Relaxed structures: BaAu2O2

In BaAu2O2, one Ba atom in 6 was replaced by Sr or La. All runs used one cell of 30 atoms, in which the atoms and the lattice relaxed.

BaAu2O2 (Fddd), relaxed in r2SCAN (doubtful):
{"group": "Fddd", "origin": 2, "cell": {"a": 8.493, "b": 8.495, "c": 10.613}, "sites": [["Au", "16d", 0, 0, 0.5], ["Ba", "8a", 0.125, 0.125, 0.125], ["O", "16g", 0.125, 0.125, 0.3709]]}

BaAu2O2 (Fddd), relaxed in PBEsol:
{"group": "Fddd", "origin": 2, "cell": {"a": 8.395, "b": 8.396, "c": 10.518}, "sites": [["Au", "16d", 0, 0, 0.5], ["Ba", "8a", 0.125, 0.125, 0.125], ["O", "16g", 0.125, 0.125, 0.3696]]}

BaAu2O2 (Fddd), relaxed in r2SCAN+SOC:
{"group": "Fddd", "origin": 2, "cell": {"a": 8.494, "b": 8.496, "c": 10.597}, "sites": [["Au", "16d", 0, 0, 0.5], ["Ba", "8a", 0.125, 0.125, 0.125], ["O", "16g", 0.125, 0.125, 0.3714]]}

BaAu2O2 (Fddd), relaxed in r2SCAN0:
{"group": "Fddd", "origin": 2, "cell": {"a": 8.48, "b": 8.486, "c": 10.55}, "sites": [["Au", "16c", 0, 0, 0], ["Ba", "8b", 0.125, 0.125, 0.625], ["O", "16g", 0.125, 0.125, 0.3781]]}

BaAu2O2 (Fddd), relaxed in HSE06:
{"group": "Fddd", "origin": 2, "cell": {"a": 8.589, "b": 8.591, "c": 10.492}, "sites": [["Au", "16c", 0, 0, 0], ["Ba", "8b", 0.125, 0.125, 0.625], ["O", "16g", 0.125, 0.125, 0.3775]]}

Sr substituting for Ba in BaAu2O2 (Fddd), 1 in 6, relaxed in r2SCAN (doubtful):
{"group": "F222", "cell": {"a": 8.453, "b": 10.552, "c": 25.408}, "sites": [["Au", "16k", 0.1216, 0.1199, 0.2898], ["Au", "16k", 0.126, 0.1245, 0.9582], ["Au", "16k", 0.128, 0.1251, 0.6271], ["Ba", "4b", 0, 0, 0.5], ["Ba", "8g", 0, 0, 0.1687], ["Ba", "8h", 0.25, 0.25, 0.0837], ["O", "8f", 0, 0.2464, 0.5], ["O", "8i", 0.25, 0.0136, 0.75], ["O", "16k", 0.012, 0.2473, 0.8271], ["O", "16k", 0.2462, 0.0048, 0.4171], ["Sr", "4d", 0.25, 0.25, 0.75]]}

Sr substituting for Ba in BaAu2O2 (Fddd), 1 in 6, relaxed in PBEsol:
{"group": "F222", "cell": {"a": 8.36, "b": 10.461, "c": 25.111}, "sites": [["Au", "16k", 0.1219, 0.1194, 0.2899], ["Au", "16k", 0.1258, 0.1246, 0.9581], ["Au", "16k", 0.1278, 0.1252, 0.6269], ["Ba", "4b", 0, 0, 0.5], ["Ba", "8g", 0, 0, 0.1685], ["Ba", "8h", 0.25, 0.25, 0.0839], ["O", "8f", 0, 0.2449, 0.5], ["O", "8i", 0.25, 0.0151, 0.75], ["O", "16k", 0.0104, 0.2461, 0.8275], ["O", "16k", 0.2465, 0.006, 0.417], ["Sr", "4d", 0.25, 0.25, 0.75]]}

Sr substituting for Ba in BaAu2O2 (Fddd), 1 in 6, relaxed in r2SCAN+SOC:
{"group": "F222", "cell": {"a": 8.457, "b": 10.528, "c": 25.418}, "sites": [["Au", "16k", 0.1216, 0.1196, 0.2898], ["Au", "16k", 0.126, 0.1245, 0.9582], ["Au", "16k", 0.128, 0.1251, 0.6271], ["Ba", "4b", 0, 0, 0.5], ["Ba", "8g", 0, 0, 0.1686], ["Ba", "8h", 0.25, 0.25, 0.0837], ["O", "8f", 0, 0.2469, 0.5], ["O", "8i", 0.25, 0.0134, 0.75], ["O", "16k", 0.012, 0.2478, 0.827], ["O", "16k", 0.2461, 0.0043, 0.4171], ["Sr", "4d", 0.25, 0.25, 0.75]]}

Sr substituting for Ba in BaAu2O2 (Fddd), 1 in 6, relaxed in r2SCAN0:
{"group": "F222", "cell": {"a": 8.443, "b": 10.476, "c": 25.411}, "sites": [["Au", "16k", 0.1214, 0.1205, 0.7897], ["Au", "16k", 0.1261, 0.1243, 0.4582], ["Au", "16k", 0.128, 0.125, 0.1271], ["Ba", "4a", 0, 0, 0], ["Ba", "8g", 0, 0, 0.331], ["Ba", "8h", 0.25, 0.25, 0.5833], ["O", "8f", 0, 0.2476, 0], ["O", "8i", 0.25, 0.0118, 0.25], ["O", "16k", 0.0131, 0.2481, 0.327], ["O", "16k", 0.2456, 0.004, 0.9172], ["Sr", "4c", 0.25, 0.25, 0.25]]}

Sr substituting for Ba in BaAu2O2 (Fddd), 1 in 6, relaxed in HSE06:
{"group": "F222", "cell": {"a": 8.564, "b": 10.401, "c": 25.816}, "sites": [["Au", "16k", 0.1202, 0.1217, 0.2896], ["Au", "16k", 0.1271, 0.1233, 0.9583], ["Au", "16k", 0.1282, 0.1249, 0.6271], ["Ba", "4b", 0, 0, 0.5], ["Ba", "8g", 0, 0, 0.1707], ["Ba", "8h", 0.25, 0.25, 0.0812], ["O", "8f", 0, 0.2495, 0.5], ["O", "8i", 0.25, 0.0095, 0.75], ["O", "16k", 0.0177, 0.2486, 0.8259], ["O", "16k", 0.2418, 0.0035, 0.4182], ["Sr", "4d", 0.25, 0.25, 0.75]]}

La substituting for Ba in BaAu2O2 (Fddd), 1 in 6, relaxed in r2SCAN:
{"group": "F222", "cell": {"a": 8.541, "b": 10.398, "c": 25.853}, "sites": [["Au", "16k", 0.1166, 0.12, 0.2871], ["Au", "16k", 0.1284, 0.1222, 0.9578], ["Au", "16k", 0.1304, 0.1258, 0.6299], ["Ba", "4b", 0, 0, 0.5], ["Ba", "8g", 0, 0, 0.1659], ["Ba", "8h", 0.25, 0.25, 0.076], ["La", "4d", 0.25, 0.25, 0.75], ["O", "8f", 0, 0.2499, 0.5], ["O", "8i", 0.25, 0.017, 0.75], ["O", "16k", 0.0343, 0.2474, 0.8184], ["O", "16k", 0.2375, 0.0041, 0.4173]]}

La substituting for Ba in BaAu2O2 (Fddd), 1 in 6, relaxed in PBEsol:
{"group": "F222", "cell": {"a": 8.443, "b": 10.311, "c": 25.505}, "sites": [["Au", "16k", 0.1167, 0.1196, 0.7871], ["Au", "16k", 0.1283, 0.122, 0.4578], ["Au", "16k", 0.1304, 0.1264, 0.1299], ["Ba", "4a", 0, 0, 0], ["Ba", "8g", 0, 0, 0.3344], ["Ba", "8h", 0.25, 0.25, 0.5762], ["La", "4c", 0.25, 0.25, 0.25], ["O", "8f", 0, 0.2486, 0], ["O", "8i", 0.25, 0.0184, 0.25], ["O", "16k", 0.0322, 0.2457, 0.3187], ["O", "16k", 0.2375, 0.0053, 0.9171]]}

La substituting for Ba in BaAu2O2 (Fddd), 1 in 6, relaxed in r2SCAN+SOC:
{"group": "F222", "cell": {"a": 8.551, "b": 10.356, "c": 25.881}, "sites": [["Au", "16k", 0.1167, 0.1199, 0.7871], ["Au", "16k", 0.1287, 0.1221, 0.4578], ["Au", "16k", 0.1303, 0.1261, 0.13], ["Ba", "4a", 0, 0, 0], ["Ba", "8g", 0, 0, 0.3341], ["Ba", "8h", 0.25, 0.25, 0.576], ["La", "4c", 0.25, 0.25, 0.25], ["O", "8f", 0, 0.2493, 0.5], ["O", "8i", 0.25, 0.0166, 0.25], ["O", "16k", 0.0345, 0.248, 0.3182], ["O", "16k", 0.2368, 0.0033, 0.9174]]}

La substituting for Ba in BaAu2O2 (Fddd), 1 in 6, relaxed in HSE06:
{"group": "F222", "cell": {"a": 8.657, "b": 10.149, "c": 26.443}, "sites": [["Au", "16k", 0.1137, 0.1215, 0.2868], ["Au", "16k", 0.1309, 0.1208, 0.958], ["Au", "16k", 0.1314, 0.1255, 0.6302], ["Ba", "4b", 0, 0, 0.5], ["Ba", "8g", 0, 0, 0.168], ["Ba", "8h", 0.25, 0.25, 0.0729], ["La", "4d", 0.25, 0.25, 0.75], ["O", "8f", 0, 0.2451, 0], ["O", "8i", 0.25, 0.0122, 0.75], ["O", "16k", 0.0418, 0.2499, 0.8173], ["O", "16k", 0.2304, 0.0016, 0.4188]]}
